Relaxed crystal structures

LiRuO3 (C2/m), relaxed in r2SCAN:
{"group": "C2/m", "cell": {"a": 5.218, "b": 8.841, "c": 5.274, "beta": 115.05}, "sites": [["Li", "4i", 0.6563, 0, 0.3557], ["Ru", "4g", 0, 0.1679, 0], ["O", "4i", 0.2253, 0, 0.2357], ["O", "8j", 0.2729, 0.3193, 0.2096]]}

LiRuO3 (C2/c), relaxed in r2SCAN:
{"group": "C2/c", "cell": {"a": 5.142, "b": 8.993, "c": 9.745, "beta": 102.6}, "sites": [["Li", "8f", 0.0745, 0.89, 0.4275], ["Ru", "4e", 0, 0.2303, 0.25], ["Ru", "4e", 0, 0.5623, 0.25], ["O", "8f", 0.8633, 0.0815, 0.3659], ["O", "8f", 0.4051, 0.8961, 0.3547], ["O", "8f", 0.8607, 0.711, 0.358]]}

Li5Ru4O12 (P2/m), relaxed in r2SCAN:
{"group": "P2/m", "cell": {"a": 5.124, "b": 8.838, "c": 5.194, "beta": 110.88}, "sites": [["Li", "2m", 0.651, 0, 0.3491], ["Li", "1b", 0, 0.5, 0], ["Li", "2k", 0, 0.3419, 0.5], ["Ru", "2i", 0, 0.1655, 0], ["Ru", "2j", 0.5, 0.3447, 0], ["O", "2m", 0.2192, 0, 0.2334], ["O", "4o", 0.7645, 0.1867, 0.2193], ["O", "2n", 0.7503, 0.5, 0.2414], ["O", "4o", 0.2523, 0.3231, 0.2055]]}

Li5Ru4O12 (P2/m), relaxed in r2SCAN:
{"group": "P2/m", "cell": {"a": 5.195, "b": 8.716, "c": 5.23, "beta": 112.59}, "sites": [["Li", "2m", 0.6519, 0, 0.3504], ["Li", "1h", 0.5, 0.5, 0.5], ["Li", "2k", 0, 0.3421, 0.5], ["Ru", "2i", 0, 0.17, 0], ["Ru", "2j", 0.5, 0.3436, 0], ["O", "2m", 0.2214, 0, 0.2292], ["O", "4o", 0.7731, 0.1869, 0.2203], ["O", "2n", 0.7266, 0.5, 0.2704], ["O", "4o", 0.2669, 0.3231, 0.2106]]}

Li7Ru6O18 (C2/m), relaxed in r2SCAN:
{"group": "C2/m", "cell": {"a": 5.206, "b": 26.272, "c": 5.242, "beta": 113.31}, "sites": [["Li", "2d", 0, 0.5, 0.5], ["Li", "4h", 0, 0.0524, 0.5], ["Li", "8j", 0.6538, 0.1657, 0.3536], ["Ru", "4g", 0, 0.552, 0], ["Ru", "4g", 0, 0.1094, 0], ["Ru", "4g", 0, 0.2223, 0], ["O", "4i", 0.7279, 0, 0.2717], ["O", "8j", 0.2691, 0.0587, 0.2104], ["O", "8j", 0.7747, 0.104, 0.2197], ["O", "8j", 0.2217, 0.1657, 0.2321], ["O", "8j", 0.7674, 0.227, 0.2095]]}

NaRuO3 (P-31c), relaxed in r2SCAN:
{"group": "P-31c", "cell": {"a": 5.24, "c": 10.378}, "sites": [["Na", "4f", "1/3", "2/3", 0.5429], ["Ru", "2a", 0, 0, 0.25], ["Ru", "2c", "1/3", "2/3", 0.25], ["O", "12i", 0.0512, 0.3349, 0.3526]]}

NaRuO3 (Pn-3), relaxed in r2SCAN:
{"group": "Pn-3", "origin": 2, "cell": {"a": 9.167}, "sites": [["Na", "4b", 0, 0, 0], ["Na", "8e", 0.4111, 0.4111, 0.4111], ["Ru", "12g", 0.4131, 0.75, 0.25], ["O", "12f", 0.6152, 0.25, 0.25], ["O", "24h", 0.5808, 0.2514, 0.5353]]}
